Relaxed structures from a DFT study of As on P's site at the In core of the 90° Shockley partial in InP (F-43m)

They can include metastable forms and reference structures, such as a clean host or a free molecule. Learned potentials proposed many of the starting structures, and made any amorphous part.

The defect in the dipole's cell (AsIn288P287), relaxed in r2SCAN:
576
Lattice="20.4103 -20.5032 0.021 22.9027 20.5032 -0.0398 0 0 16.707" pbc="T T T"
P 11.417 -10.67 0.022
P 21.138 -7.262 0.002
P 28.302 -7.265 0.001
In 8.95 -6.366 0.014
In 23.547 -6.398 0
In 30.701 -6.433 0.023
P 30.781 -3.866 0.009
P 37.69 -3.931 -0.001
P 8.831 -3.811 0.005
P 23.698 -3.837 -0.005
In 3.96 -2.977 0.006
P 19.371 -0.45 -0.008
In 1.105 0.427 0.002
In 8.175 0.414 0.028
P 36.876 2.936 -0.007
P 22.075 2.992 -0.011
In 17.375 3.9 -0.005
In 24.49 3.867 -0.013
P 17.441 6.444 0.004
P 24.6 6.422 -0.006
P 31.883 6.361 0.039
In 19.831 7.282 -0.005
In 27.019 7.268 0
In 34.306 7.251 -0.008
P 12.646 9.79 -0.014
P 19.841 9.833 0.003
P 27.052 9.828 -0.006
In 15.04 10.624 0.032
In 22.235 10.694 -0.01
In 29.471 10.687 0.007
P 29.438 13.249 -0.015
P 22.181 13.251 -0.015
In 17.389 14.024 -0.004
In 24.586 14.106 -0.022
In 19.636 17.493 -0.032
P 3.529 -0.439 0.065
In 31.867 3.782 0.113
P 15.004 13.173 0.088
In 14.546 0.593 0.197
In 33.183 -3.088 0.289
P 33.931 -0.617 0.902
In 12.055 0.589 1.465
P 36.004 -0.63 1.743
As 12.759 -3.708 1.915
In 12.673 -6.35 2.029
P 30.053 -0.498 2.006
In 25.391 0.447 1.991
In 40.845 0.448 2.039
P 11.423 3.036 2.011
In 6.751 3.898 2.03
In 13.784 3.941 2.047
In 9.062 7.281 2.028
In 23.221 17.511 2.049
P 22.837 20.057 2.045
P 17.622 -17.507 2.089
In 20.033 -16.648 2.093
P 19.911 -14.094 2.092
P 27.079 -14.058 2.065
In 15.03 -13.268 2.097
In 22.318 -13.241 2.09
P 15.036 -10.689 2.093
P 22.284 -10.684 2.087
P 29.446 -10.68 2.076
In 31.857 -9.901 2.088
In 10.209 -9.771 2.116
In 17.463 -9.825 2.094
In 24.684 -9.821 2.088
P 31.843 -7.362 2.093
P 17.519 -7.258 2.099
P 24.72 -7.265 2.086
P 10.222 -7.189 2.103
In 19.946 -6.403 2.092
In 27.12 -6.422 2.085
P 27.228 -3.863 2.076
P 5.219 -3.814 2.106
P 20.105 -3.842 2.097
In 36.513 -3.143 2.102
In 22.528 -2.966 2.08
In 29.623 -3.039 2.094
In 7.642 -2.908 2.139
In 15.348 -2.907 2.063
P 15.922 -0.418 2.121
P 22.952 -0.426 2.058
In 4.78 0.432 2.13
In 18.294 0.436 2.11
P 4.388 2.978 2.069
P 18.512 2.99 2.083
P 25.71 2.994 2.062
In 35.544 3.721 2.08
In 28.163 3.825 2.073
In 20.904 3.859 2.083
P 35.507 6.318 2.068
P 21.007 6.415 2.086
P 28.242 6.392 2.082
P 13.839 6.475 2.081
In 30.675 7.238 2.132
In 16.244 7.261 2.093
In 23.406 7.283 2.084
P 16.244 9.807 2.115
P 23.437 9.842 2.082
P 30.701 9.817 2.096
In 18.634 10.661 2.093
In 25.847 10.7 2.081
P 18.583 13.213 2.094
P 25.811 13.261 2.071
In 20.969 14.085 2.076
In 28.227 14.13 2.076
P 20.834 16.641 2.057
In 34.223 -6.542 2.222
P 7.235 -0.371 2.249
P 33.033 2.885 2.251
P 34.165 -4.003 2.41
In 32.354 0.416 2.652
P 12.317 -0.41 3.864
In 28.832 0.429 4.038
In 37.082 0.427 3.992
In 11.616 -2.867 4.131
P 26.449 -0.438 4.13
P 39.561 -0.438 4.056
In 1.131 0.434 4.15
P 14.923 2.976 4.12
P 36.847 2.97 4.149
P 7.872 3.106 4.139
In 39.287 3.838 4.13
In 10.264 3.94 4.108
P 10.254 6.482 4.118
P 24.434 16.649 4.141
In 19.635 17.525 4.133
P 21.225 -17.518 4.18
In 23.626 -16.66 4.182
P 16.275 -14.106 4.18
P 23.504 -14.106 4.178
In 25.899 -13.251 4.171
In 18.696 -13.247 4.178
P 11.421 -10.681 4.195
P 18.676 -10.687 4.177
P 25.852 -10.698 4.174
In 28.249 -9.872 4.169
In 13.838 -9.776 4.177
In 21.09 -9.831 4.176
P 21.141 -7.272 4.175
P 28.247 -7.33 4.174
P 13.866 -7.195 4.159
In 30.66 -6.594 4.187
In 16.315 -6.366 4.183
In 23.545 -6.402 4.172
In 9.03 -6.236 4.195
P 30.641 -4.07 4.166
P 37.701 -3.905 4.204
P 16.453 -3.802 4.202
P 23.69 -3.845 4.167
P 9.05 -3.629 4.206
In 3.934 -2.988 4.184
In 18.916 -2.964 4.185
In 26.093 -2.984 4.162
P 3.534 -0.446 4.173
P 19.372 -0.432 4.237
In 14.716 0.403 4.197
In 21.8 0.439 4.178
P 29.358 2.949 4.184
P 22.091 2.99 4.166
In 17.311 3.832 4.163
In 24.507 3.859 4.155
P 17.408 6.391 4.181
P 24.617 6.421 4.165
P 31.879 6.352 4.244
In 19.802 7.25 4.173
In 34.31 7.236 4.164
In 12.651 7.287 4.168
In 27.035 7.283 4.166
P 12.639 9.827 4.174
P 19.827 9.806 4.177
P 27.079 9.852 4.165
In 15.048 10.612 4.211
In 22.222 10.678 4.171
In 29.501 10.735 4.175
P 22.173 13.235 4.163
P 29.507 13.316 4.159
In 17.392 14.042 4.188
In 24.575 14.094 4.157
In 31.85 3.773 4.333
P 15.025 13.152 4.265
In 8.359 0.588 4.381
In 32.927 -3.126 4.489
P 32.254 -0.636 5.128
In 10.843 0.6 5.657
P 30.176 -0.631 5.949
P 36.12 -0.503 6.137
In 40.816 0.432 6.146
In 29.584 -3.126 6.239
In 25.364 0.462 6.247
P 11.428 3.047 6.176
In 20.891 3.841 6.249
In 13.82 3.859 6.223
In 28.131 3.858 6.245
P 13.834 6.416 6.239
In 9.064 7.276 6.219
P 25.8 13.243 6.243
In 20.97 14.093 6.248
In 28.215 14.106 6.241
P 20.83 16.653 6.225
In 23.219 17.523 6.226
P 22.845 20.073 6.192
P 17.598 -17.518 6.261
In 20.016 -16.661 6.266
P 19.9 -14.104 6.269
P 27.08 -14.065 6.273
In 22.31 -13.251 6.267
In 15.073 -13.225 6.27
P 15.056 -10.661 6.26
P 22.276 -10.692 6.267
P 29.447 -10.68 6.26
In 31.852 -9.879 6.288
In 10.218 -9.764 6.281
In 17.481 -9.814 6.265
In 24.675 -9.829 6.259
P 17.532 -7.255 6.258
P 24.706 -7.275 6.263
P 31.843 -7.338 6.299
P 10.231 -7.178 6.279
In 19.956 -6.404 6.263
In 27.108 -6.45 6.265
In 12.672 -6.298 6.264
P 27.192 -3.896 6.262
P 5.192 -3.845 6.264
P 20.116 -3.849 6.261
P 12.745 -3.714 6.284
In 36.504 -3.051 6.276
In 22.536 -2.975 6.26
In 7.601 -2.92 6.269
In 15.252 -2.908 6.302
P 6.987 -0.431 6.314
P 22.96 -0.436 6.264
In 4.619 0.426 6.296
In 18.125 0.433 6.308
P 4.379 2.983 6.256
P 18.485 2.978 6.255
P 25.692 3.006 6.255
In 35.637 3.845 6.279
In 6.754 3.887 6.256
P 21 6.402 6.259
P 28.234 6.417 6.263
P 35.556 6.404 6.255
In 16.228 7.245 6.271
In 23.403 7.268 6.252
In 30.664 7.269 6.307
P 16.24 9.794 6.297
P 23.433 9.828 6.256
P 30.701 9.842 6.27
In 18.633 10.647 6.266
In 25.843 10.683 6.253
P 18.591 13.199 6.266
In 34.234 -6.532 6.368
P 15.664 -0.373 6.419
P 33.218 2.94 6.432
P 34.189 -3.988 6.486
In 33.843 0.465 6.824
P 10.571 -0.433 8.03
In 29.132 0.437 8.192
In 37.358 0.404 8.169
In 25.892 -13.201 8.345
P 25.871 -10.652 8.349
In 28.275 -9.82 8.345
P 13.896 -7.229 8.328
P 16.488 -3.841 8.347
In 26.105 -2.959 8.344
In 11.269 -2.901 8.267
P 19.368 -0.451 8.346
P 39.743 -0.455 8.279
P 26.647 -0.431 8.261
In 21.77 0.442 8.33
P 36.876 2.936 8.346
P 7.93 2.983 8.322
P 22.074 2.991 8.343
P 29.393 2.978 8.312
P 15.001 3.107 8.335
In 10.289 3.898 8.277
In 17.377 3.9 8.349
In 24.489 3.867 8.341
In 39.291 3.852 8.324
P 10.251 6.445 8.302
P 24.6 6.422 8.347
In 12.654 7.248 8.326
In 19.832 7.282 8.349
In 34.307 7.255 8.347
P 12.646 9.791 8.339
P 27.053 9.829 8.348
In 22.235 10.694 8.344
P 29.44 13.25 8.339
P 22.181 13.251 8.338
In 17.389 14.024 8.35
In 24.585 14.105 8.332
P 24.449 16.661 8.315
In 19.635 17.493 8.321
P 21.214 -17.521 8.356
In 23.612 -16.658 8.36
P 16.28 -14.093 8.362
P 23.508 -14.098 8.356
In 18.7 -13.238 8.36
P 11.417 -10.666 8.376
P 18.675 -10.677 8.358
In 13.844 -9.798 8.352
In 21.09 -9.823 8.356
P 21.139 -7.263 8.357
P 28.302 -7.265 8.354
In 8.95 -6.363 8.37
In 16.336 -6.394 8.35
In 23.547 -6.398 8.354
In 30.701 -6.433 8.376
P 30.782 -3.866 8.362
P 37.69 -3.931 8.352
P 8.849 -3.808 8.368
P 23.7 -3.837 8.352
In 3.957 -2.977 8.36
In 18.933 -2.985 8.352
P 3.527 -0.44 8.418
In 1.103 0.427 8.355
In 8.181 0.408 8.387
P 17.441 6.444 8.358
P 31.884 6.362 8.393
In 27.02 7.268 8.354
P 19.841 9.833 8.357
In 15.04 10.624 8.385
In 29.472 10.688 8.361
P 15.004 13.173 8.442
In 14.545 0.594 8.55
In 31.867 3.784 8.467
In 33.184 -3.088 8.642
P 33.932 -0.617 9.256
In 12.054 0.598 9.815
P 36.004 -0.63 10.096
P 12.756 -3.718 10.28
In 25.39 0.447 10.344
P 17.622 -17.508 10.442
In 20.033 -16.648 10.447
P 19.912 -14.094 10.445
P 27.079 -14.058 10.418
In 22.318 -13.241 10.443
P 15.037 -10.686 10.446
P 22.286 -10.684 10.441
P 29.446 -10.677 10.43
In 31.857 -9.901 10.441
In 17.464 -9.823 10.448
In 24.685 -9.821 10.441
P 31.843 -7.362 10.446
P 24.721 -7.266 10.439
In 19.945 -6.404 10.446
In 27.121 -6.422 10.438
In 12.674 -6.296 10.383
P 27.23 -3.863 10.429
In 22.526 -2.966 10.434
In 29.625 -3.039 10.448
In 15.283 -2.926 10.413
P 30.054 -0.497 10.36
P 22.951 -0.426 10.412
In 40.844 0.447 10.392
P 4.388 2.978 10.422
P 11.423 3.041 10.365
P 18.508 2.983 10.436
P 25.71 2.995 10.416
In 35.544 3.723 10.433
In 28.164 3.827 10.426
In 6.751 3.898 10.382
In 13.785 3.942 10.4
In 20.899 3.854 10.437
P 35.508 6.319 10.422
P 21.005 6.411 10.439
P 28.244 6.394 10.435
P 13.839 6.476 10.435
In 9.061 7.284 10.382
In 16.244 7.262 10.447
In 23.405 7.281 10.438
P 23.436 9.84 10.436
P 30.706 9.824 10.449
In 18.634 10.661 10.447
In 25.846 10.7 10.435
P 18.583 13.213 10.448
P 25.81 13.261 10.425
In 20.968 14.085 10.429
In 28.226 14.13 10.43
P 20.832 16.641 10.411
In 23.219 17.511 10.402
P 22.836 20.057 10.398
In 15.03 -13.265 10.451
In 10.216 -9.759 10.469
P 17.518 -7.256 10.453
P 10.232 -7.173 10.456
P 5.218 -3.814 10.459
P 20.102 -3.843 10.451
In 36.513 -3.143 10.456
In 7.642 -2.913 10.494
P 15.907 -0.439 10.471
In 4.778 0.432 10.482
In 18.28 0.426 10.461
In 30.677 7.243 10.486
P 16.244 9.808 10.469
In 34.224 -6.542 10.576
P 7.23 -0.375 10.603
P 33.034 2.885 10.604
P 34.165 -4.003 10.763
In 32.354 0.417 11.006
P 12.319 -0.416 12.205
In 37.082 0.427 12.345
In 11.645 -2.882 12.432
P 39.561 -0.439 12.409
In 28.833 0.43 12.391
P 21.224 -17.518 12.533
In 23.625 -16.66 12.535
P 16.277 -14.107 12.531
P 23.504 -14.106 12.532
In 25.899 -13.25 12.524
In 18.697 -13.247 12.531
P 11.421 -10.678 12.548
P 18.678 -10.687 12.53
P 25.852 -10.698 12.527
In 28.249 -9.872 12.523
In 13.835 -9.766 12.525
In 21.091 -9.831 12.529
P 21.142 -7.273 12.527
P 28.248 -7.33 12.528
P 13.862 -7.183 12.504
In 30.66 -6.594 12.541
In 16.313 -6.364 12.537
In 23.546 -6.403 12.525
In 9.03 -6.232 12.547
P 30.642 -4.07 12.52
P 16.434 -3.8 12.545
P 23.691 -3.846 12.518
In 3.93 -2.988 12.534
In 18.901 -2.964 12.532
In 26.095 -2.985 12.514
P 3.532 -0.446 12.526
P 26.449 -0.438 12.483
In 1.129 0.434 12.503
In 14.715 0.401 12.548
In 21.795 0.438 12.53
P 29.358 2.949 12.537
P 14.923 2.973 12.473
P 22.089 2.989 12.519
P 36.848 2.97 12.502
P 7.871 3.109 12.493
In 17.311 3.83 12.516
In 39.288 3.837 12.483
In 10.262 3.944 12.461
In 24.505 3.859 12.508
P 17.407 6.389 12.534
P 24.617 6.421 12.518
P 10.253 6.485 12.471
In 19.802 7.249 12.526
In 34.31 7.239 12.517
In 12.651 7.288 12.522
In 27.035 7.283 12.52
P 12.639 9.828 12.528
P 19.827 9.805 12.53
P 27.08 9.852 12.518
In 22.221 10.677 12.524
In 29.502 10.736 12.528
P 22.172 13.234 12.517
P 29.508 13.317 12.512
In 17.392 14.042 12.542
In 24.574 14.094 12.51
P 24.431 16.648 12.494
In 19.635 17.525 12.487
P 37.701 -3.905 12.558
P 9.063 -3.627 12.551
P 19.365 -0.433 12.589
P 31.88 6.354 12.597
In 15.048 10.612 12.565
P 15.024 13.152 12.618
In 8.354 0.591 12.729
In 31.851 3.775 12.687
In 32.927 -3.126 12.843
P 32.255 -0.636 13.482
In 10.841 0.6 13.994
P 30.176 -0.631 14.303
P 36.12 -0.503 14.491
In 40.816 0.432 14.5
P 11.429 3.045 14.525
P 22.845 20.073 14.546
P 17.598 -17.518 14.615
In 20.016 -16.661 14.62
P 19.9 -14.104 14.623
P 27.079 -14.063 14.627
In 22.31 -13.251 14.621
In 15.073 -13.226 14.619
P 15.056 -10.662 14.604
P 22.276 -10.692 14.621
P 29.447 -10.68 14.614
In 31.852 -9.879 14.642
In 10.218 -9.765 14.635
In 17.481 -9.814 14.616
In 24.675 -9.829 14.613
P 17.532 -7.255 14.609
P 24.706 -7.275 14.617
P 10.231 -7.179 14.631
In 19.956 -6.404 14.614
In 27.108 -6.45 14.619
In 12.671 -6.3 14.617
P 27.192 -3.896 14.615
P 5.189 -3.845 14.613
P 20.116 -3.849 14.604
P 12.741 -3.716 14.608
In 29.584 -3.125 14.593
In 36.505 -3.051 14.63
In 22.536 -2.975 14.609
In 7.597 -2.92 14.61
P 22.959 -0.436 14.615
In 4.618 0.426 14.648
In 25.363 0.462 14.6
P 4.378 2.984 14.61
P 18.485 2.978 14.609
P 25.692 3.006 14.607
In 20.89 3.841 14.603
In 35.637 3.844 14.632
In 6.751 3.89 14.608
In 13.82 3.858 14.575
In 28.13 3.858 14.598
P 13.834 6.415 14.592
P 21 6.401 14.612
P 28.233 6.417 14.616
P 35.556 6.404 14.607
In 16.228 7.244 14.624
In 9.064 7.276 14.574
In 23.402 7.267 14.605
P 23.432 9.827 14.609
P 30.701 9.842 14.624
In 18.632 10.647 14.619
In 25.843 10.683 14.606
P 18.591 13.198 14.62
P 25.8 13.243 14.596
In 20.97 14.093 14.602
In 28.214 14.106 14.593
P 20.83 16.653 14.579
In 23.219 17.523 14.58
P 31.843 -7.338 14.653
In 34.234 -6.532 14.722
In 15.249 -2.909 14.655
P 6.985 -0.43 14.663
In 18.123 0.432 14.663
In 30.664 7.269 14.661
P 16.24 9.794 14.651
P 34.189 -3.988 14.84
P 15.661 -0.374 14.772
P 33.218 2.94 14.786
In 33.843 0.464 15.177
P 10.566 -0.413 16.371
In 29.131 0.436 16.545
In 37.358 0.403 16.523
In 11.231 -2.882 16.557
P 39.743 -0.455 16.633
P 26.646 -0.431 16.614
In 10.291 3.893 16.628
P 21.214 -17.521 16.71
In 23.612 -16.658 16.714
P 16.279 -14.093 16.714
P 23.508 -14.098 16.71
In 18.7 -13.238 16.713
In 25.892 -13.201 16.699
P 18.674 -10.677 16.711
P 25.871 -10.651 16.703
In 13.847 -9.81 16.7
In 21.089 -9.823 16.709
In 28.275 -9.82 16.699
P 13.901 -7.245 16.672
In 16.337 -6.396 16.704
P 16.504 -3.842 16.69
In 18.945 -2.985 16.698
In 26.104 -2.959 16.697
In 21.773 0.443 16.682
P 7.928 2.988 16.674
P 29.392 2.978 16.665
P 14.999 3.107 16.688
In 39.291 3.852 16.677
P 10.252 6.441 16.655
In 12.653 7.247 16.679
P 24.451 16.662 16.668
